Relaxed point defects in Sr2Pt (Fm-3m)

Each is one defect in a periodic cell, named by the atoms that it adds and removes. Nearby atoms may have rearranged, and its site needn't be the most stable one. Unless it was free, the lattice is the bulk crystal's, which may come from another functional.

One Sr vacancy (Pt16Sr31), relaxed in r2SCAN+rVV10:
47
Lattice="-7.3074 7.3074 -7.3074 7.3074 7.3074 -7.3074 7.3074 -7.3074 -7.3074" pbc="T T T"
Pt 7.369 3.724 -18.33
Pt 3.724 7.369 -18.33
Sr 5.645 5.645 -16.606
Sr 5.531 1.975 -16.492
Sr 1.975 5.531 -16.492
Sr 1.827 1.827 -16.054
Pt 3.829 3.829 -14.79
Pt 7.237 0.062 -14.553
Pt 0.062 7.237 -14.553
Sr 5.531 5.531 -12.937
Sr 1.827 -1.439 -12.788
Sr -1.439 1.827 -12.788
Sr 5.093 1.827 -12.788
Sr 9.134 1.827 -12.788
Sr 1.827 5.093 -12.788
Sr 1.827 9.134 -12.788
Sr 5.531 -1.878 -12.639
Sr -1.878 5.531 -12.639
Pt 7.237 3.592 -11.023
Pt 3.592 7.237 -11.023
Pt 7.369 -3.715 -10.891
Pt -3.715 7.369 -10.891
Pt 3.829 -0.176 -10.786
Pt -0.176 3.829 -10.786
Sr 1.827 1.827 -9.522
Sr 5.316 5.316 -9.299
Sr 8.986 5.43 -9.185
Sr 5.43 8.986 -9.185
Sr 1.975 -1.878 -9.084
Sr 5.531 1.678 -9.084
Sr 9.134 1.827 -9.134
Sr -1.878 1.975 -9.084
Sr 1.678 5.531 -9.084
Sr 1.827 9.134 -9.134
Sr 5.645 -1.991 -8.97
Sr -1.991 5.645 -8.97
Pt 7.132 7.132 -7.483
Pt 0.062 0.062 -7.378
Pt 3.592 3.592 -7.378
Pt 3.724 -3.715 -7.246
Pt -3.715 3.724 -7.246
Sr 5.43 5.43 -5.629
Sr 1.827 -1.827 -5.481
Sr -1.827 1.827 -5.481
Sr 1.827 1.827 -5.481
Sr 5.481 1.827 -5.481
Sr 1.827 5.481 -5.481

One Pt vacancy (Pt15Sr32), relaxed in r2SCAN+rVV10:
47
Lattice="-7.3074 7.3074 -7.3074 7.3074 7.3074 -7.3074 7.3074 -7.3074 -7.3074" pbc="T T T"
Sr 5.483 5.483 -16.433
Pt 3.651 3.651 -14.615
Sr 5.489 1.825 -12.79
Sr 9.126 1.825 -12.79
Sr 1.825 5.489 -12.79
Sr 5.483 5.483 -12.796
Sr 1.825 9.126 -12.79
Sr 1.874 1.874 -12.741
Pt 3.651 0 -10.964
Pt 10.964 0 -10.964
Pt 0 3.651 -10.964
Pt 7.307 3.657 -10.958
Pt 3.657 7.307 -10.958
Pt 0 10.964 -10.964
Sr 5.434 5.434 -9.181
Sr 1.825 -1.825 -9.126
Sr 5.483 -1.819 -9.132
Sr 9.132 -1.819 -9.132
Sr -1.825 1.825 -9.126
Sr 1.825 1.825 -9.126
Sr 5.483 1.819 -9.132
Sr 9.132 1.819 -9.132
Sr -1.819 5.483 -9.132
Sr 1.819 5.483 -9.132
Sr -1.819 9.132 -9.132
Sr 1.819 9.132 -9.132
Pt 3.657 -3.657 -7.307
Pt 0 0 -7.307
Pt 7.307 0 -7.307
Pt -3.657 3.657 -7.307
Pt 3.657 3.657 -7.307
Pt 0 7.307 -7.307
Sr 1.825 -1.825 -5.489
Sr 5.483 -1.819 -5.483
Sr -1.825 1.825 -5.489
Sr 1.825 1.825 -5.489
Sr 5.483 1.819 -5.483
Sr -1.819 5.483 -5.483
Sr 1.819 5.483 -5.483
Sr 5.434 -5.434 -5.434
Sr -5.434 5.434 -5.434
Sr 5.434 5.434 -5.434
Pt 3.651 0 -3.651
Pt 0 3.651 -3.651
Sr 1.874 -1.874 -1.874
Sr -1.874 1.874 -1.874
Sr 1.874 1.874 -1.874
